Relaxed crystal structures

Co2FeSe4 (C2/m), relaxed in r2SCAN:
{"group": "C2/m", "cell": {"a": 12.783, "b": 3.553, "c": 6.175, "beta": 119.62}, "sites": [["Co", "4i", 0.2551, 0, 0.2657], ["Fe", "2a", 0, 0, 0], ["Se", "4i", 0.1377, 0, 0.4657], ["Se", "4i", 0.363, 0, 0.0329]]}
